Relaxed structures from a DFT study of the etch step (*Si)SiF3 → *SiF + SiF2(g) (SiF2 leaving; once the site has reacted with 2 F2) on Si(111), with one F on each top Si atom

They can include metastable forms and reference structures, such as a clean host or a free molecule. Learned potentials proposed many of the starting structures, and made any amorphous part.

A slab (F11H9Si53), relaxed in r2SCAN+rVV10 with the first 27 atoms held:
73
Lattice="11.531 0 0 -5.7655 9.9861 0 0 0 25" pbc="T T F"
H 1.922 1.11 6
H 5.765 1.11 6
H 9.609 1.11 6
H 0 4.438 6
H 3.844 4.438 6
H 7.687 4.438 6
H -1.922 7.767 6
H 1.922 7.767 6
H 5.766 7.767 6
Si 1.922 1.11 7.495
Si 5.765 1.11 7.495
Si 9.609 1.11 7.495
Si 0 4.438 7.495
Si 3.844 4.438 7.495
Si 7.687 4.438 7.495
Si -1.922 7.767 7.495
Si 1.922 7.767 7.495
Si 5.766 7.767 7.495
Si 0 0 8.28
Si 3.844 0 8.28
Si 7.687 0 8.28
Si -1.922 3.329 8.28
Si 1.922 3.329 8.28
Si 5.766 3.329 8.28
Si -3.844 6.657 8.28
Si 0 6.657 8.28
Si 3.844 6.657 8.28
Si 0.019 0.02 10.628
Si 3.877 0.023 10.631
Si 1.944 3.329 10.642
Si 9.609 3.317 10.629
Si -0.065 6.66 10.589
Si 3.832 6.665 10.631
Si 7.644 6.661 10.635
Si 1.94 9.975 10.625
Si 5.771 3.336 10.65
Si 1.856 5.584 11.324
Si 0.015 2.235 11.431
Si 7.691 2.203 11.417
Si -1.973 5.537 11.397
Si -3.811 8.898 11.38
Si 0.023 8.85 11.392
Si 3.873 8.882 11.411
Si 3.873 2.224 11.495
Si 5.728 5.55 11.488
Si 1.726 5.448 13.645
Si -2.112 5.509 13.741
Si 0.17 8.571 13.719
Si -3.653 9.032 13.71
Si 7.691 2.124 13.769
Si 0.026 2.23 13.794
Si 3.952 8.849 13.762
Si 4.077 1.998 13.873
F 2.7 4.167 13.862
Si 5.833 5.746 13.873
Si 5.933 0.745 14.51
Si 9.649 1.079 14.529
Si -0.201 4.457 14.515
Si 2.144 7.552 14.527
Si -1.873 7.715 14.492
Si 6.004 7.972 14.509
Si 2.007 1.216 14.583
Si 7.553 4.334 14.573
F 4.71 3.226 14.724
F 4.446 5.634 14.704
F 5.964 0.758 16.114
F 9.632 1.079 16.131
F -0.152 4.503 16.117
F 2.097 7.598 16.124
F -1.883 7.745 16.094
F 5.975 8.007 16.112
F 1.908 1.1 16.177
F 7.668 4.316 16.169

A slab (F11H9Si53), relaxed in r2SCAN+rVV10 with the first 27 atoms held:
73
Lattice="11.531 0 0 -5.7655 9.9861 0 0 0 25" pbc="T T F"
H 1.922 1.11 6
H 5.766 1.11 6
H 9.609 1.11 6
H 0 4.438 6
H 3.844 4.438 6
H 7.687 4.438 6
H -1.922 7.767 6
H 1.922 7.767 6
H 5.766 7.767 6
Si 1.922 1.11 7.495
Si 5.766 1.11 7.495
Si 9.609 1.11 7.495
Si 0 4.438 7.495
Si 3.844 4.438 7.495
Si 7.687 4.438 7.495
Si -1.922 7.767 7.495
Si 1.922 7.767 7.495
Si 5.766 7.767 7.495
Si 0 0 8.28
Si 3.844 0 8.28
Si 7.687 0 8.28
Si -1.922 3.329 8.28
Si 1.922 3.329 8.28
Si 5.766 3.329 8.28
Si -3.844 6.658 8.28
Si 0 6.658 8.28
Si 3.844 6.658 8.28
Si 0.019 0.02 10.628
Si 3.877 0.025 10.631
Si 1.945 3.329 10.642
Si 9.609 3.317 10.629
Si -0.066 6.661 10.588
Si 3.831 6.666 10.631
Si 7.644 6.661 10.636
Si 1.94 9.975 10.625
Si 5.771 3.337 10.651
Si 1.854 5.585 11.321
Si 0.015 2.235 11.43
Si 7.691 2.203 11.417
Si -1.973 5.537 11.398
Si -3.811 8.898 11.379
Si 0.023 8.851 11.392
Si 3.873 8.882 11.411
Si 3.874 2.226 11.499
Si 5.728 5.551 11.489
Si 1.729 5.446 13.642
Si -2.11 5.508 13.743
Si 0.171 8.571 13.718
Si -3.652 9.03 13.708
Si 7.692 2.124 13.768
Si 0.027 2.229 13.793
F 2.707 4.166 13.847
Si 3.952 8.848 13.762
Si 4.077 1.998 13.879
Si 5.833 5.745 13.873
Si 5.935 0.745 14.511
Si 9.649 1.079 14.529
Si -0.197 4.455 14.515
Si 2.145 7.55 14.526
Si -1.872 7.714 14.492
Si 6.004 7.971 14.508
Si 2.007 1.212 14.583
Si 7.555 4.333 14.573
F 4.704 3.219 14.743
F 4.448 5.63 14.707
F 5.971 0.754 16.115
F 9.631 1.08 16.131
F -0.146 4.502 16.117
F 2.099 7.594 16.123
F -1.883 7.746 16.094
F 5.976 8.009 16.112
F 1.903 1.093 16.176
F 7.668 4.316 16.169

A slab (F11H9Si53), relaxed in r2SCAN+rVV10 with the first 27 atoms held:
73
Lattice="11.531 0 0 -5.7655 9.9861 0 0 0 25" pbc="T T F"
H 1.922 1.11 6
H 5.765 1.11 6
H 9.609 1.11 6
H 0 4.438 6
H 3.844 4.438 6
H 7.687 4.438 6
H -1.922 7.767 6
H 1.922 7.767 6
H 5.766 7.767 6
Si 1.922 1.11 7.495
Si 5.765 1.11 7.495
Si 9.609 1.11 7.495
Si 0 4.438 7.495
Si 3.844 4.438 7.495
Si 7.687 4.438 7.495
Si -1.922 7.767 7.495
Si 1.922 7.767 7.495
Si 5.766 7.767 7.495
Si 0 0 8.28
Si 3.844 0 8.28
Si 7.687 0 8.28
Si -1.922 3.329 8.28
Si 1.922 3.329 8.28
Si 5.766 3.329 8.28
Si -3.844 6.657 8.28
Si 0 6.657 8.28
Si 3.844 6.657 8.28
Si 3.87 0.041 10.639
Si 11.522 0.007 10.629
Si 5.781 3.339 10.632
Si 9.592 3.319 10.625
Si 0.004 6.618 10.63
Si 3.833 6.638 10.641
Si -3.804 6.716 10.588
Si 1.93 9.961 10.627
Si 1.927 3.32 10.652
Si 5.836 5.591 11.318
Si -0.014 2.223 11.418
Si 7.679 2.191 11.41
Si -1.954 5.54 11.392
Si 0.003 8.838 11.38
Si -3.824 8.929 11.399
Si 3.852 8.855 11.428
Si 3.869 2.257 11.499
Si 1.912 5.52 11.494
Si 5.771 5.756 13.639
Si -2.275 5.544 13.719
Si 0.035 8.625 13.708
Si -3.789 9.046 13.745
Si 7.61 2.13 13.76
Si -0.083 2.255 13.77
F 4.174 5.526 13.826
Si 3.836 8.841 13.79
Si 3.982 2.057 13.887
Si 1.612 5.451 13.871
Si 5.826 0.792 14.508
Si 9.564 1.082 14.529
Si 7.385 4.344 14.524
Si -0.4 4.47 14.51
Si -1.993 7.738 14.493
Si 5.871 7.918 14.517
Si 1.896 1.264 14.577
Si 1.968 7.634 14.581
F 4.57 3.3 14.743
F 2.352 4.285 14.722
F 5.882 0.797 16.111
F 9.573 1.097 16.131
F -0.402 4.442 16.114
F 7.447 4.366 16.122
F -1.957 7.737 16.094
F 5.887 7.856 16.119
F 1.82 1.176 16.173
F 1.922 7.782 16.175

A slab (F11H9Si53), relaxed in r2SCAN+rVV10 with the first 27 atoms held:
73
Lattice="11.531 0 0 -5.7655 9.9861 0 0 0 25" pbc="T T F"
H 1.922 1.11 6
H 5.765 1.11 6
H 9.609 1.11 6
H 0 4.438 6
H 3.844 4.438 6
H 7.687 4.438 6
H -1.922 7.767 6
H 1.922 7.767 6
H 5.766 7.767 6
Si 1.922 1.11 7.495
Si 5.765 1.11 7.495
Si 9.609 1.11 7.495
Si 0 4.438 7.495
Si 3.844 4.438 7.495
Si 7.687 4.438 7.495
Si -1.922 7.767 7.495
Si 1.922 7.767 7.495
Si 5.766 7.767 7.495
Si 0 0 8.28
Si 3.844 0 8.28
Si 7.687 0 8.28
Si -1.922 3.329 8.28
Si 1.922 3.329 8.28
Si 5.766 3.329 8.28
Si -3.844 6.657 8.28
Si 0 6.657 8.28
Si 3.844 6.657 8.28
Si 0.001 0.021 10.625
Si 7.698 0.005 10.629
Si 1.923 3.313 10.632
Si 5.754 3.347 10.642
Si 9.584 3.334 10.628
Si 0.02 6.617 10.637
Si 3.835 6.657 10.65
Si 7.649 6.672 10.631
Si -1.891 9.926 10.589
Si 3.847 2.141 11.323
Si -0.018 2.24 11.412
Si 7.667 2.222 11.43
Si -1.956 5.564 11.379
Si 0.037 8.836 11.4
Si -3.832 8.906 11.391
Si 3.856 8.886 11.415
Si 1.94 5.512 11.489
Si 5.745 5.569 11.498
Si 4.027 2.102 13.644
Si -2.154 5.635 13.707
Si 0.124 8.733 13.745
Si -3.668 9.176 13.717
Si 7.665 2.235 13.792
Si -0.031 2.326 13.764
Si 3.92 8.926 13.766
F 4.641 3.591 13.851
Si 1.717 5.507 13.875
Si 5.838 5.859 13.878
Si 5.849 0.929 14.516
Si 9.615 1.156 14.528
Si 1.997 1.408 14.526
Si -0.297 4.544 14.506
Si -1.907 7.833 14.492
Si 5.993 8.093 14.511
Si 7.553 4.457 14.581
Si 2.077 7.704 14.575
F 2.504 4.365 14.713
F 4.463 5.795 14.737
F 5.787 0.95 16.118
F 9.622 1.137 16.131
F 1.984 1.342 16.124
F -0.312 4.502 16.11
F -1.927 7.806 16.094
F 5.969 8.119 16.115
F 7.71 4.427 16.175
F 2.042 7.811 16.171
